Relaxed structures: P43212 Y2Ge2O7(001) on F-43m BeS(100)

1 cell of Y2Ge2O7(001) on 4 of BeS(100), with [100] along [01-1]; the film is strained by +1.2% and +1.2% in the plane and −0.6% along its normal. The learned potential PET-MAD placed the film on the substrate, for up to three pairs of terminations. DFT then relaxed up to 6 Å on each side of the interface, with the rest of the substrate held and the rest of the film rigid, and the same atoms of each slab alone.

The interface (32 Be, 12 Ge, 42 O, 32 S and 12 Y atoms), relaxed in r2SCAN+rVV10:
130
Lattice="0 6.8798 0 -6.8798 0 0 0 0 51.84" pbc="T T F"
Be 0 0.002 6.505
Be -3.439 3.442 6.505
S -3.439 1.583 6.671
S -0.003 1.859 6.67
S 0 5.022 6.671
S -3.442 5.299 6.67
Be -5.161 1.719 7.922
Be -1.719 1.717 7.923
Be -5.159 5.156 7.923
Be -1.721 5.159 7.922
S -5.154 3.439 9.147
S -1.726 3.438 9.147
S -5.165 6.878 9.147
S -1.714 6.878 9.147
Be -3.439 0 10.356
Be 0 0 10.365
Be -3.44 3.44 10.365
Be 0 3.44 10.356
S -3.44 1.72 11.56
S 0 1.72 11.56
S -3.44 5.16 11.56
S 0 5.16 11.56
Be -5.16 1.72 12.776
Be -1.72 1.72 12.776
Be -5.16 5.16 12.776
Be -1.72 5.16 12.776
S -5.16 0 13.992
S -1.72 0 13.992
S -5.16 3.44 13.992
S -1.72 3.44 13.992
Be -3.44 0 15.208
Be 0 0 15.208
Be -3.44 3.44 15.208
Be 0 3.44 15.208
S -3.44 1.72 16.425
S 0 1.72 16.425
S -3.44 5.16 16.425
S 0 5.16 16.425
Be -5.16 1.72 17.641
Be -1.72 1.72 17.641
Be -5.16 5.16 17.641
Be -1.72 5.16 17.641
S -5.16 0 18.857
S -1.72 0 18.857
S -5.16 3.44 18.857
S -1.72 3.44 18.857
Be -0.013 0.005 20.076
Be -3.433 3.436 20.073
Be -0.015 3.44 20.072
Be -3.418 6.874 20.067
S -3.413 1.706 21.281
S -0.039 1.729 21.301
S -3.41 5.162 21.287
S -0.02 5.159 21.284
Be -5.161 1.685 22.458
Be -5.156 5.12 22.468
Be -1.71 5.165 22.543
Be -1.739 1.792 22.558
S -4.878 3.368 23.601
S -5.42 6.85 23.673
S -1.864 0.062 23.825
S -1.611 3.518 23.915
Be -6.557 3.601 24.504
Be -3.723 6.555 24.54
O -6.442 4.297 25.859
O -3.692 5.816 25.91
Y -1.362 5.527 26.089
Ge -5.192 5.289 26.653
O -6.398 6.463 27.177
O -4.696 4.153 27.922
O -2.034 4.797 28.075
O -4.12 0.004 28.838
O -1.548 0.587 28.933
O -0.166 2.733 29.029
Y -2.385 2.764 29.146
Ge -2.623 6.102 29.122
Y -6.181 0.547 29.201
Ge -5.719 3.809 29.328
O -4.566 2.632 29.989
O -6.118 5.283 30.155
O -2.465 5.106 30.623
O -2.223 2.253 31.279
O -6.577 0.74 31.585
Y -4.371 2.057 32.127
Ge -0.756 2.029 32.178
O -6.425 3.286 32.231
Ge -2.86 5.469 32.333
O -4.071 6.726 32.281
Y -6.125 5.497 32.384
O -3.967 4.187 32.91
O -1.366 5.53 33.24
O -1.429 1.736 33.794
O -4.514 1.798 34.347
O -5.857 6.077 34.677
Y -4.548 3.919 35.204
Ge -4.575 0.305 35.255
O -3.318 5.973 35.306
Ge -1.135 2.408 35.41
O -6.758 3.619 35.357
Y -1.108 5.673 35.461
O -2.417 3.516 35.987
O -1.074 0.914 36.317
O -4.868 0.977 36.87
O -4.806 4.062 37.424
O -0.527 5.405 37.754
Ge -6.3 4.123 38.331
Y -2.685 4.095 38.28
O -0.631 2.866 38.383
O -2.985 6.306 38.434
Ge -4.196 0.683 38.486
Y -0.931 0.655 38.537
O -3.089 1.965 39.063
O -5.696 0.657 39.387
O -5.778 4.485 39.983
O -2.402 4.328 40.419
O -1.158 0.061 40.901
O -3.706 0.182 41.176
Y -2.63 2.248 41.294
Ge -2.482 5.821 41.325
Ge -6.066 3.713 41.558
Y -5.814 0.532 41.657
O -0.431 2.485 41.747
O -4.713 2.636 41.849
O -6.334 5.138 42.555
O -2.85 5.029 42.864
O -4.796 0.184 43.818
Ge -3.381 5.941 44.345
Y -6.395 5.746 44.609
O -1.747 6.375 44.863
O -4.503 4.998 45.322

The strained slab of P43212 Y2Ge2O7(001) alone (12 Ge, 42 O and 12 Y atoms), relaxed in r2SCAN+rVV10:
66
Lattice="0 6.8798 0 -6.8798 0 0 0 0 33.6" pbc="T T F"
O -6.493 4.775 6.892
O -3.471 5.747 7.328
Ge -5.095 5.347 7.809
Y -1.27 5.733 7.859
O -6.059 6.652 8.563
O -4.894 4.099 9.116
O -2.103 4.537 9.55
O -1.391 0.251 9.93
Y -2.417 2.382 10.463
O -0.183 2.609 10.456
O -3.844 0.212 10.569
Y -6.037 0.513 10.595
Ge -5.752 3.77 10.611
Ge -2.557 5.93 10.556
O -4.55 2.672 11.333
O -6.05 5.253 11.488
O -2.284 5.097 12.085
O -2.203 2.097 12.616
O -6.549 0.714 12.977
Y -4.359 2.029 13.511
Ge -0.744 2.002 13.562
O -6.412 3.259 13.614
Ge -2.847 5.442 13.716
O -4.059 6.699 13.664
Y -6.112 5.469 13.767
O -3.955 4.16 14.294
O -1.354 5.503 14.624
O -1.416 1.709 15.177
O -4.501 1.771 15.731
O -5.845 6.05 16.06
Ge -4.563 0.277 16.638
Y -4.535 3.892 16.587
O -6.745 3.592 16.741
O -3.306 5.946 16.69
Ge -1.123 2.381 16.793
Y -1.095 5.646 16.844
O -2.405 3.488 17.37
O -1.061 0.887 17.7
O -4.856 0.95 18.253
O -4.794 4.035 18.807
O -0.515 5.378 19.137
Ge -6.287 4.096 19.714
Y -2.672 4.068 19.663
O -0.619 2.839 19.766
O -2.972 6.279 19.817
Y -0.919 0.628 19.92
Ge -4.184 0.656 19.869
O -3.076 1.938 20.446
O -5.683 0.63 20.77
O -5.765 4.458 21.366
O -2.389 4.301 21.802
O -1.146 0.034 22.284
O -3.693 0.154 22.56
Y -2.618 2.22 22.677
Ge -2.469 5.794 22.708
Ge -6.054 3.686 22.941
Y -5.801 0.505 23.04
O -0.418 2.457 23.13
O -4.7 2.609 23.232
O -6.321 5.111 23.939
O -2.838 5.002 24.248
O -4.783 0.156 25.201
Ge -3.369 5.914 25.728
Y -6.383 5.719 25.992
O -1.734 6.348 26.247
O -4.491 4.971 26.705

The interface (32 Be, 12 Ge, 42 O, 32 S and 12 Y atoms), relaxed in r2SCAN+rVV10:
130
Lattice="0 6.8798 0 -6.8798 0 0 0 0 53.76" pbc="T T F"
S -3.443 1.724 7.055
S -0.003 5.164 7.055
Be -4.734 1.718 8.479
Be -2.154 1.718 8.48
Be -5.594 5.158 8.48
Be -1.294 5.158 8.479
S -5.16 3.438 9.572
S -1.725 3.438 9.573
S -5.164 6.878 9.573
S -1.72 6.878 9.572
Be -0.003 0.022 10.799
Be -0.002 3.415 10.794
Be -3.442 3.462 10.799
Be -3.442 6.855 10.794
S -3.44 1.717 11.991
S 0 1.721 12.014
S -3.44 5.16 12.014
S 0 5.157 11.991
Be -5.16 1.72 13.211
Be -1.72 1.72 13.211
Be -5.16 5.16 13.211
Be -1.72 5.16 13.211
S -5.16 0 14.428
S -1.72 0 14.428
S -5.16 3.44 14.428
S -1.72 3.44 14.428
Be -3.44 0 15.644
Be 0 0 15.644
Be -3.44 3.44 15.644
Be 0 3.44 15.644
S -3.44 1.72 16.86
S 0 1.72 16.86
S -3.44 5.16 16.86
S 0 5.16 16.86
Be -5.16 1.72 18.076
Be -1.72 1.72 18.076
Be -5.16 5.16 18.076
Be -1.72 5.16 18.076
S -5.16 0 19.292
S -1.72 0 19.292
S -5.16 3.44 19.292
S -1.72 3.44 19.292
Be -3.44 0 20.509
Be 0 0 20.509
Be -3.44 3.44 20.509
Be 0 3.44 20.509
S -6.868 1.714 21.728
S -3.467 1.715 21.74
S -6.861 5.163 21.708
S -3.439 5.164 21.701
Be -1.722 1.716 22.905
Be -5.14 5.179 22.931
Be -1.712 5.167 22.883
Be -5.18 1.687 23.002
S -1.731 3.447 24.115
S -5.247 3.477 24.141
S -1.645 6.873 24.075
S -5.12 6.815 24.282
Be -3.489 3.64 25.099
Be -3.289 6.794 25.31
Be -0.075 3.683 25.553
Be -0.035 6.68 25.552
O -0.371 5.165 26.223
S -6.68 1.817 26.573
O -2.871 6.816 26.729
S -3.551 4.027 27.027
Ge -1.673 5.319 27.55
Y -2.094 1.68 27.807
O -1.002 6.614 28.498
O -1.414 3.88 28.817
O -2.268 1.436 29.911
O -4.697 6.306 30.069
Y -0.015 0.572 30.4
O -4.956 2.009 30.435
Ge -3.726 0.785 30.619
Ge -1.411 4.003 30.624
Y -5.14 4.233 30.77
O -0.277 5.319 30.869
O -0.323 2.775 31.28
O -2.966 4.093 31.42
O -3.004 0.276 32.144
O -6.685 0.391 32.662
O -5.317 4.676 33.003
Y -6.647 2.512 33.519
O -0.997 4.565 33.622
Ge -6.62 5.777 33.57
Ge -3.18 1 33.724
O -4.437 2.212 33.672
Y -3.207 4.265 33.775
O -1.898 2.108 34.302
O -3.241 6.386 34.632
O -6.327 6.449 35.185
O -6.389 2.654 35.739
O -3.788 3.997 36.068
Ge -4.895 2.716 36.646
Y -1.63 2.688 36.595
O -3.684 1.459 36.698
O -1.33 4.898 36.749
Ge -0.119 6.155 36.801
Y -3.384 6.128 36.852
O -1.226 0.557 37.378
O -5.505 6.094 37.708
O -5.568 3.009 38.261
O -1.773 2.947 38.815
O -3.116 5.548 39.145
Y -1.806 0.825 39.671
Ge -1.834 4.44 39.722
O -4.017 1.125 39.825
O -0.577 5.651 39.774
Ge -5.274 2.337 39.877
Y -5.246 5.951 39.928
O -6.556 1.229 40.454
O -5.248 3.836 40.778
O -2.196 3.918 41.374
O -2.039 0.542 41.81
O -4.652 6.178 42.292
O -4.772 1.846 42.568
Ge -3.532 0.622 42.716
Y -6.838 0.77 42.685
Ge -1.424 4.207 42.949
Y -5.123 3.954 43.048
O -0.195 5.451 43.138
O -0.347 2.853 43.24
O -2.849 4.474 43.947
O -2.74 0.991 44.256
O -4.774 2.936 45.209
Ge -3.652 1.522 45.736
Y -3.457 4.536 46.001
O -4.086 6.767 46.255
O -2.709 2.644 46.713
